Relaxed crystal structures

BiNbO4 (C2/c), relaxed in r2SCAN:
{"group": "C2/c", "cell": {"a": 12.156, "b": 4.968, "c": 5.636, "beta": 100.49}, "sites": [["Bi", "4e", 0, 0.2198, 0.25], ["Nb", "4c", 0.25, 0.25, 0], ["O", "8f", 0.0967, 0.0895, 0.9521], ["O", "8f", 0.1978, 0.5171, 0.7383]]}
